Relaxed structures from a DFT study of the etch step (*Ge)(*GeH)2GeH + NH3(g) → (*Ge)(*GeH)GeH(NH2) + *GeH2 (NH3 breaking the Ge-Ge chain bond) on Ge(110), with one H on each top Ge atom

They can include metastable forms, forms that only their symmetry keeps from distorting, and reference structures, such as a clean host or a free molecule. Many lattices were held, and may come from another functional. Learned potentials proposed many of the starting structures, and made any amorphous part.

A slab (60 Ge, 27 H and 1 N atoms), relaxed in r2SCAN+rVV10 with the first 24 atoms held:
88
Lattice="11.9997 0 0 0 11.3135 0 0 0 25" pbc="T T F"
H 2 0.518 6
H 6 0.518 6
H 10 0.518 6
H 0 3.724 6
H 4 3.724 6
H 8 3.724 6
H 2 6.175 6
H 6 6.175 6
H 10 6.175 6
H 0 9.381 6
H 4 9.381 6
H 8 9.381 6
Ge 2 1.414 7.253
Ge 6 1.414 7.253
Ge 10 1.414 7.253
Ge 0 2.828 7.253
Ge 4 2.828 7.253
Ge 8 2.828 7.253
Ge 2 7.071 7.253
Ge 6 7.071 7.253
Ge 10 7.071 7.253
Ge 0 8.485 7.253
Ge 4 8.485 7.253
Ge 8 8.485 7.253
Ge 2.001 0.001 9.238
Ge 6.001 -0.001 9.236
Ge 0 4.243 9.239
Ge 4 4.243 9.24
Ge 8.001 4.243 9.239
Ge 2.001 5.657 9.238
Ge 6 5.657 9.239
Ge 10.001 5.658 9.239
Ge 0.003 9.898 9.24
Ge 4 9.9 9.239
Ge 7.999 9.897 9.239
Ge 10.001 11.311 9.238
Ge 2.001 1.413 11.234
Ge 5.998 1.413 11.229
Ge 10.001 1.41 11.236
Ge 0 2.83 11.238
Ge 4 2.831 11.24
Ge 8.001 2.829 11.237
Ge 2.008 7.064 11.24
Ge 5.998 7.065 11.241
Ge 10.004 7.072 11.235
Ge 0.008 8.486 11.241
Ge 4.003 8.489 11.241
Ge 8 8.485 11.24
Ge 1.999 0.009 13.237
Ge 6.002 0.006 13.227
Ge 0.002 4.244 13.235
Ge 8.001 4.247 13.23
Ge 2.014 5.642 13.236
Ge 5.988 5.644 13.236
Ge 10.002 5.659 13.233
Ge 0.004 9.9 13.24
Ge 3.999 9.907 13.238
Ge 7.998 9.899 13.236
Ge 10 11.311 13.235
Ge 4.001 4.204 13.266
Ge 1.993 1.42 15.227
Ge 6.013 1.418 15.212
Ge 9.996 1.433 15.207
Ge -0.001 2.815 15.212
Ge 7.998 2.819 15.201
Ge 2.001 7.078 15.21
Ge 6.001 7.079 15.211
Ge 9.998 7.085 15.212
Ge 0.001 8.467 15.214
Ge 4.001 8.467 15.209
Ge 7.997 8.471 15.212
Ge 4.005 2.785 15.27
H 6.086 0.479 16.432
H 1.924 0.477 16.453
H 9.99 0.53 16.467
H 4.011 3.731 16.481
H 7.997 3.715 16.458
H 11.992 3.721 16.47
H 2.004 6.18 16.473
H 6 6.181 16.474
H 9.995 6.18 16.47
H 0.004 9.366 16.477
H 4.001 9.369 16.474
H 7.996 9.37 16.475
H 3.971 0.196 17.942
N 4.042 1.15 18.282
H 4.916 1.21 18.794
H 3.296 1.273 18.959

A slab (60 Ge, 27 H and 1 N atoms), relaxed in r2SCAN+rVV10 with the first 24 atoms held:
88
Lattice="11.9997 0 0 0 11.3135 0 0 0 25" pbc="T T F"
H 2 0.518 6
H 6 0.518 6
H 10 0.518 6
H 0 3.724 6
H 4 3.724 6
H 8 3.724 6
H 2 6.175 6
H 6 6.175 6
H 10 6.175 6
H 0 9.381 6
H 4 9.381 6
H 8 9.381 6
Ge 2 1.414 7.253
Ge 6 1.414 7.253
Ge 10 1.414 7.253
Ge 0 2.828 7.253
Ge 4 2.828 7.253
Ge 8 2.828 7.253
Ge 2 7.071 7.253
Ge 6 7.071 7.253
Ge 10 7.071 7.253
Ge 0 8.485 7.253
Ge 4 8.485 7.253
Ge 8 8.485 7.253
Ge 2.002 -0.001 9.236
Ge 6.001 0.001 9.241
Ge 0.003 4.245 9.239
Ge 4.004 4.243 9.238
Ge 8.003 4.241 9.239
Ge 2.004 5.658 9.238
Ge 6.004 5.657 9.238
Ge 10.001 5.658 9.238
Ge 0.002 9.899 9.237
Ge 4.002 9.899 9.24
Ge 8 9.901 9.238
Ge 10.002 11.312 9.237
Ge 2.006 1.41 11.235
Ge 6.005 1.407 11.243
Ge 10.007 1.41 11.234
Ge 0.007 2.829 11.237
Ge 4.006 2.827 11.231
Ge 8.005 2.825 11.232
Ge 2.009 7.072 11.236
Ge 6.007 7.072 11.235
Ge 10.004 7.073 11.236
Ge 0.008 8.487 11.235
Ge 4.01 8.493 11.245
Ge 8.005 8.494 11.241
Ge 0.004 4.24 13.236
Ge 4.003 4.238 13.226
Ge 8.006 4.234 13.229
Ge 6.006 5.649 13.228
Ge 2.005 5.655 13.231
Ge 10.002 5.653 13.229
Ge 0.006 9.901 13.231
Ge 4.017 9.91 13.243
Ge 7.994 9.911 13.239
Ge 2.007 11.312 13.234
Ge 10.004 11.312 13.233
Ge 6.005 0.035 13.269
Ge 2.01 1.429 15.208
Ge 10.004 1.427 15.208
Ge 0.006 2.809 15.213
Ge 3.999 2.827 15.211
Ge 8.014 2.824 15.215
Ge 2.001 7.082 15.209
Ge 6.003 7.08 15.205
Ge 10 7.082 15.206
Ge 0.001 8.469 15.205
Ge 4.002 8.468 15.213
Ge 8.002 8.471 15.21
Ge 6.006 1.456 15.269
H 3.93 3.765 16.433
H 8.079 3.761 16.437
H 2.011 0.525 16.467
H 6.004 0.512 16.481
H 10.001 0.523 16.467
H 0.005 3.713 16.472
H 1.999 6.179 16.469
H 6.003 6.174 16.467
H 10.001 6.18 16.467
H 0 9.369 16.467
H 4.005 9.36 16.48
H 7.998 9.364 16.477
H 5.988 4.038 17.939
N 5.996 3.079 18.272
H 5.191 2.978 18.882
H 6.821 2.983 18.856

A slab (60 Ge, 27 H and 1 N atoms), relaxed in r2SCAN+rVV10 with the first 24 atoms held:
88
Lattice="11.9997 0 0 0 11.3135 0 0 0 25" pbc="T T F"
H 2 0.518 6
H 6 0.518 6
H 10 0.518 6
H 0 3.724 6
H 4 3.724 6
H 8 3.724 6
H 2 6.175 6
H 6 6.175 6
H 10 6.175 6
H 0 9.381 6
H 4 9.381 6
H 8 9.381 6
Ge 2 1.414 7.253
Ge 6 1.414 7.253
Ge 10 1.414 7.253
Ge 0 2.828 7.253
Ge 4 2.828 7.253
Ge 8 2.828 7.253
Ge 2 7.071 7.253
Ge 6 7.071 7.253
Ge 10 7.071 7.253
Ge 0 8.485 7.253
Ge 4 8.485 7.253
Ge 8 8.485 7.253
Ge 10.001 0 9.237
Ge 0.002 4.243 9.24
Ge 4.002 4.242 9.239
Ge 8.001 4.242 9.241
Ge 2.002 5.657 9.237
Ge 6.002 5.657 9.238
Ge 10.001 5.656 9.238
Ge 0 9.898 9.24
Ge 4.002 9.898 9.24
Ge 8.002 9.899 9.239
Ge 2.001 11.312 9.237
Ge 6.001 11.312 9.236
Ge 2.003 1.409 11.236
Ge 6.003 1.412 11.231
Ge 10.001 1.413 11.233
Ge 0.004 2.828 11.238
Ge 4.003 2.828 11.236
Ge 8.002 2.829 11.241
Ge 2.003 7.07 11.234
Ge 6.007 7.065 11.24
Ge 9.999 7.062 11.241
Ge 0.001 8.484 11.239
Ge 4.005 8.485 11.24
Ge 8.004 8.487 11.24
Ge 6 0.004 13.229
Ge 10.004 0.007 13.233
Ge 0 4.241 13.237
Ge 4.002 4.245 13.231
Ge 6.014 5.643 13.234
Ge 9.988 5.64 13.236
Ge 2 5.656 13.231
Ge -0.001 9.898 13.236
Ge 4.003 9.898 13.237
Ge 8.003 9.905 13.237
Ge 2.002 11.312 13.236
Ge 8 4.202 13.266
Ge 2.004 1.431 15.21
Ge 5.989 1.417 15.214
Ge 10.009 1.416 15.224
Ge 0.002 2.812 15.213
Ge 4.003 2.817 15.201
Ge 2 7.081 15.21
Ge 6 7.076 15.21
Ge 10 7.076 15.21
Ge 4.001 8.465 15.212
Ge 7.999 8.465 15.207
Ge 11.998 8.466 15.211
Ge 7.997 2.783 15.271
H 5.914 0.481 16.436
H 10.076 0.47 16.448
H 2.009 0.528 16.47
H 0.004 3.716 16.472
H 4.003 3.715 16.457
H 7.993 3.727 16.484
H 1.999 6.176 16.468
H 6.004 6.178 16.473
H 9.995 6.179 16.474
H 4.003 9.365 16.474
H 7.999 9.367 16.472
H 11.996 9.365 16.474
H 7.951 0.178 17.909
N 7.997 1.12 18.286
H 7.209 1.217 18.918
H 8.837 1.162 18.853

A slab (60 Ge, 27 H and 1 N atoms), relaxed in r2SCAN+rVV10 with the first 24 atoms held:
88
Lattice="11.9997 0 0 0 11.3135 0 0 0 25" pbc="T T F"
H 2 0.518 6
H 6 0.518 6
H 10 0.518 6
H 0 3.724 6
H 4 3.724 6
H 8 3.724 6
H 2 6.175 6
H 6 6.175 6
H 10 6.175 6
H 0 9.381 6
H 4 9.381 6
H 8 9.381 6
Ge 2 1.414 7.253
Ge 6 1.414 7.253
Ge 10 1.414 7.253
Ge 0 2.828 7.253
Ge 4 2.828 7.253
Ge 8 2.828 7.253
Ge 2 7.071 7.253
Ge 6 7.071 7.253
Ge 10 7.071 7.253
Ge 0 8.485 7.253
Ge 4 8.485 7.253
Ge 8 8.485 7.253
Ge 2.007 0.006 9.238
Ge 4 4.239 9.245
Ge 7.995 4.241 9.24
Ge 11.997 4.237 9.235
Ge 1.994 5.65 9.233
Ge 5.997 5.656 9.236
Ge 10 5.657 9.236
Ge 0.012 9.907 9.234
Ge 3.999 9.9 9.238
Ge 7.997 9.904 9.237
Ge 10.002 11.307 9.234
Ge 6.001 0.006 9.255
Ge 2.009 1.404 11.246
Ge 10.001 1.402 11.231
Ge 0.002 2.815 11.226
Ge 4.005 2.823 11.247
Ge 8.005 2.818 11.233
Ge 1.991 7.048 11.236
Ge 5.988 7.077 11.223
Ge 10.017 7.113 11.202
Ge 0.016 8.513 11.238
Ge 3.976 8.473 11.224
Ge 7.993 8.492 11.231
Ge 6 1.404 11.279
Ge 9.971 0.001 13.239
Ge 11.989 4.237 13.207
Ge 8.048 4.311 13.159
Ge 2.011 5.61 13.224
Ge 6.017 5.659 13.209
Ge 10.04 5.713 13.181
Ge 0.002 9.926 13.244
Ge 3.989 9.854 13.236
Ge 7.988 9.88 13.247
Ge 2.011 0.014 13.263
Ge 4.04 4.213 13.257
Ge 5.989 11.282 13.281
Ge 1.947 1.487 15.222
Ge 9.944 1.454 15.199
Ge 11.944 2.828 15.19
Ge 1.981 7.026 15.194
Ge 6.019 7.041 15.208
Ge 10.034 7.094 15.194
Ge 3.99 8.381 15.206
Ge 8.012 8.441 15.217
Ge 0.026 8.477 15.2
Ge 3.981 2.827 15.275
Ge 8.274 3.214 15.29
Ge 5.419 0.872 15.507
H 6.889 2.88 15.846
H 4.334 11.173 15.921
H 8.861 4.245 16.267
H 11.923 3.743 16.439
H 6.032 6.113 16.448
H 10.075 6.19 16.448
H 1.913 0.584 16.481
H 9.913 0.587 16.485
H 3.992 3.739 16.516
H 1.945 6.131 16.458
H 3.958 9.202 16.516
H 8.016 9.338 16.481
H 0.047 9.36 16.472
H 7.51 0.933 16.824
N 6.534 0.707 16.974
H 6.481 11.073 17.338

A slab (60 Ge, 27 H and 1 N atoms), relaxed in r2SCAN+rVV10 with the first 24 atoms held:
88
Lattice="11.9997 0 0 0 11.3135 0 0 0 25" pbc="T T F"
H 2 0.518 6
H 6 0.518 6
H 10 0.518 6
H 0 3.724 6
H 4 3.724 6
H 8 3.724 6
H 2 6.175 6
H 6 6.175 6
H 10 6.175 6
H 0 9.381 6
H 4 9.381 6
H 8 9.381 6
Ge 2 1.414 7.253
Ge 6 1.414 7.253
Ge 10 1.414 7.253
Ge 0 2.828 7.253
Ge 4 2.828 7.253
Ge 8 2.828 7.253
Ge 2 7.071 7.253
Ge 6 7.071 7.253
Ge 10 7.071 7.253
Ge 0 8.485 7.253
Ge 4 8.485 7.253
Ge 8 8.485 7.253
Ge 9.994 0.006 9.237
Ge 0.002 4.237 9.235
Ge 4.002 4.241 9.24
Ge 7.997 4.237 9.247
Ge 10.003 5.648 9.233
Ge 1.998 5.659 9.237
Ge 6.001 5.656 9.236
Ge 4.006 9.902 9.237
Ge 8.001 9.902 9.239
Ge 11.988 9.907 9.233
Ge 2 11.306 9.233
Ge 6 0.007 9.257
Ge 2.001 1.401 11.23
Ge 9.994 1.401 11.245
Ge 0 2.814 11.226
Ge 3.994 2.821 11.234
Ge 7.996 2.82 11.248
Ge 10.007 7.047 11.235
Ge 1.983 7.116 11.202
Ge 6.012 7.075 11.224
Ge 4.009 8.493 11.233
Ge 8.022 8.474 11.224
Ge 11.983 8.513 11.237
Ge 5.999 1.405 11.283
Ge 2.028 0 13.237
Ge 0.015 4.238 13.205
Ge 3.953 4.313 13.161
Ge 9.991 5.609 13.222
Ge 1.963 5.717 13.181
Ge 5.987 5.655 13.209
Ge 4.011 9.881 13.249
Ge 8.009 9.855 13.236
Ge 11.996 9.926 13.244
Ge 9.987 0.014 13.263
Ge 7.965 4.208 13.259
Ge 6.009 11.285 13.287
Ge 2.054 1.453 15.196
Ge 10.053 1.487 15.221
Ge 0.055 2.83 15.187
Ge 5.984 7.041 15.205
Ge 10.022 7.027 15.192
Ge 1.968 7.097 15.196
Ge 3.991 8.441 15.217
Ge 8.013 8.381 15.203
Ge 11.976 8.479 15.201
Ge 8.019 2.826 15.279
Ge 3.723 3.213 15.289
Ge 6.58 0.872 15.518
H 5.108 2.88 15.845
H 7.663 11.17 15.929
H 3.134 4.241 16.268
H 0.077 3.743 16.438
H 5.968 6.115 16.447
H 1.928 6.192 16.449
H 2.084 0.587 16.483
H 10.091 0.584 16.479
H 8.011 3.74 16.518
H 10.056 6.133 16.457
H 8.044 9.199 16.515
H 3.99 9.34 16.481
H 11.954 9.363 16.473
H 4.499 0.958 16.844
N 5.471 0.715 16.99
H 5.512 11.08 17.35

A slab (60 Ge, 27 H and 1 N atoms), relaxed in r2SCAN+rVV10 with the first 24 atoms held:
88
Lattice="11.9997 0 0 0 11.3135 0 0 0 25" pbc="T T F"
H 2 0.518 6
H 6 0.518 6
H 10 0.518 6
H 0 3.724 6
H 4 3.724 6
H 8 3.724 6
H 2 6.175 6
H 6 6.175 6
H 10 6.175 6
H 0 9.381 6
H 4 9.381 6
H 8 9.381 6
Ge 2 1.414 7.253
Ge 6 1.414 7.253
Ge 10 1.414 7.253
Ge 0 2.828 7.253
Ge 4 2.828 7.253
Ge 8 2.828 7.253
Ge 2 7.071 7.253
Ge 6 7.071 7.253
Ge 10 7.071 7.253
Ge 0 8.485 7.253
Ge 4 8.485 7.253
Ge 8 8.485 7.253
Ge 9.993 0.005 9.237
Ge 0.003 4.237 9.236
Ge 4.001 4.242 9.239
Ge 7.997 4.238 9.246
Ge 10.004 5.649 9.234
Ge 1.999 5.659 9.237
Ge 6.001 5.656 9.236
Ge 4.005 9.902 9.238
Ge 8.001 9.901 9.239
Ge 11.988 9.907 9.232
Ge 1.999 11.307 9.236
Ge 6 0.006 9.256
Ge 2.001 1.399 11.235
Ge 9.993 1.4 11.246
Ge 0 2.813 11.226
Ge 3.993 2.819 11.232
Ge 7.997 2.819 11.247
Ge 10.006 7.05 11.236
Ge 1.983 7.117 11.201
Ge 6.009 7.075 11.225
Ge 4.007 8.496 11.238
Ge 8.019 8.474 11.226
Ge 11.983 8.515 11.237
Ge 5.999 1.405 11.281
Ge 2.031 0 13.246
Ge 0.01 4.236 13.205
Ge 3.943 4.315 13.155
Ge 9.99 5.611 13.222
Ge 1.954 5.718 13.179
Ge 5.98 5.654 13.21
Ge -0.001 9.927 13.245
Ge 8.005 9.857 13.238
Ge 9.988 0.01 13.262
Ge 7.962 4.214 13.253
Ge 4.01 9.877 13.26
Ge 6.004 11.289 13.285
Ge 2.066 1.439 15.217
Ge 10.065 1.485 15.217
Ge 0.07 2.824 15.184
Ge 5.975 7.041 15.205
Ge 10.019 7.028 15.191
Ge 1.969 7.095 15.194
Ge 3.987 8.445 15.233
Ge 8.006 8.377 15.202
Ge 11.976 8.476 15.198
Ge 8.037 2.829 15.268
Ge 3.718 3.208 15.281
Ge 6.582 0.881 15.499
H 5.125 2.908 15.808
H 7.642 11.153 15.907
H 3.147 4.237 16.271
H 0.076 3.741 16.433
H 5.972 6.111 16.445
H 1.919 6.184 16.443
H 2.082 0.586 16.505
H 10.089 0.586 16.479
H 8.021 3.738 16.514
H 10.054 6.133 16.455
H 8.04 9.19 16.517
H 3.992 9.347 16.488
H 11.952 9.359 16.471
N 5.344 0.586 16.851
H 4.863 1.409 17.193
H 5.79 0.119 17.633
